Relaxed structures from a DFT study of the aqueous cleavage of the Si-Ge bond of Si(OSiH3)3-GeH3 (a cluster model of SiGe under its native oxide) by water; 3 further explicit waters

They can include metastable forms and fragments. Learned potentials proposed many of the starting structures.

The reactants' complex (1 Ge, 20 H, 7 O and 4 Si atoms, singlet), relaxed in B3LYP-D4 in a continuum of water:
32
pbc="F F F"
Si -2.503 1.733 -0.077
O -1.116 0.989 0.448
Si -0.556 -0.452 1.01
O -0.627 -1.547 -0.205
Si -1.651 -2.38 -1.206
O 1.019 -0.252 1.349
Si 2.188 0.262 2.393
Ge -1.817 -1.171 2.894
O 3.357 0.837 -0.803
O 1.068 2.386 -0.992
O 0.283 0.731 -3.069
O 1.865 -1.212 -1.902
H -3.222 0.829 -1.006
H -3.365 2.047 1.085
H -2.102 2.974 -0.772
H -0.99 -3.652 -1.572
H -2.926 -2.644 -0.499
H -1.908 -1.571 -2.42
H 1.727 0.031 3.784
H 3.417 -0.52 2.138
H 2.441 1.706 2.192
H -1.332 -2.553 3.37
H -1.672 -0.166 4.052
H -3.308 -1.273 2.515
H 4.022 1.095 -1.458
H 2.915 0.04 -1.189
H 1.919 1.904 -0.857
H 0.466 2.022 -0.32
H 0.481 1.398 -2.367
H -0.658 0.522 -2.963
H 1.311 -1.528 -1.169
H 1.273 -0.585 -2.385

The products' complex (1 Ge, 20 H, 7 O and 4 Si atoms, singlet), relaxed in B3LYP-D4 in a continuum of water:
32
pbc="F F F"
Si -1.475 -0.971 -2.32
O -0.849 -0.043 -1.088
Si -1.217 0.302 0.478
O 0.17 0.561 1.259
Si 1.701 0.368 1.819
O -2.027 -0.955 1.094
Si -2.121 -2.349 1.963
Ge 1.602 -3 -0.524
O -2.189 1.591 0.579
O 1.455 3.618 -0.508
O 1.561 1.255 -1.887
O -1.216 3.954 -0.125
H -0.617 -0.753 -3.503
H -1.459 -2.397 -1.925
H -2.866 -0.545 -2.602
H 2.576 -0.157 0.745
H 2.199 1.691 2.262
H 1.692 -0.575 2.961
H -0.996 -2.422 2.925
H -2.069 -3.507 1.041
H -3.409 -2.35 2.694
H 1.037 -4.326 -1.06
H 0.72 -2.506 0.634
H 1.609 -1.948 -1.644
H -1.831 2.49 0.323
H 3.036 -3.214 -0.009
H 2.296 0.667 -1.653
H 1.553 2.746 -0.967
H 1.949 3.528 0.321
H 0.757 0.763 -1.623
H -1.338 4.62 0.569
H -0.232 3.862 -0.229

An intermediate (1 Ge, 20 H, 7 O and 4 Si atoms, singlet), relaxed in B3LYP-D4 in a continuum of water:
32
pbc="F F F"
Si -3.372 0.586 -0.955
O -2.185 0.096 0.079
Si -0.546 -0.087 -0.108
O 0.037 -1.632 -0.281
Si 0.563 -2.479 -1.594
O -0.525 0.296 -1.787
Si 0.024 1.098 -3.09
Ge 0.917 1.689 0.542
O 1.727 -1.482 2.777
O 3.501 -1.215 0.696
O -1.632 1.395 3.382
O -0.652 -0.646 1.883
H -3.104 1.944 -1.484
H -4.63 0.615 -0.171
H -3.534 -0.359 -2.087
H 1.101 -3.763 -1.087
H -0.546 -2.758 -2.538
H 1.641 -1.755 -2.31
H 1.43 1.543 -2.898
H -0.811 2.296 -3.362
H -0.03 0.206 -4.277
H 0.435 3.016 -0.096
H 2.34 1.45 -0.02
H 1.064 1.93 2.059
H 2.374 -1.392 2.035
H 2.087 -0.937 3.493
H 3.625 -2.017 0.164
H 3.167 -0.551 0.071
H -1.137 2.179 3.092
H -2.553 1.586 3.145
H 0.228 -0.929 2.26
H -1.005 0.075 2.465

An intermediate (1 Ge, 20 H, 7 O and 4 Si atoms, singlet), relaxed in B3LYP-D4 in a continuum of water:
32
pbc="F F F"
Si -2.878 1.315 -2.871
O -1.71 0.551 -1.991
Si -0.955 0.253 -0.595
O 0.576 0.819 -0.72
Si 1.56 1.431 -1.922
O -1.723 0.968 0.621
Si -1.979 1.666 2.088
Ge 2.436 -2.532 -0.634
O -0.74 -2.221 2.353
O 1.746 -1.555 2.327
O -0.927 -1.349 -0.272
O 1.653 0.99 1.923
H -3.66 2.212 -1.988
H -2.22 2.101 -3.939
H -3.766 0.292 -3.47
H 1.072 2.776 -2.306
H 2.92 1.521 -1.352
H 1.532 0.532 -3.096
H -1.131 2.873 2.218
H -1.649 0.698 3.16
H -3.409 2.041 2.169
H 3.042 -3.883 -1.213
H 3.141 -1.557 -1.673
H 1.061 -2.636 -1.462
H -0.961 -1.925 1.44
H -1.266 -1.658 2.942
H 0.759 -1.829 2.409
H 2.061 -1.934 1.395
H -0.226 -1.89 -0.699
H 2.514 1.436 1.959
H 1.751 -0.538 2.215
H 1.375 1.033 0.985
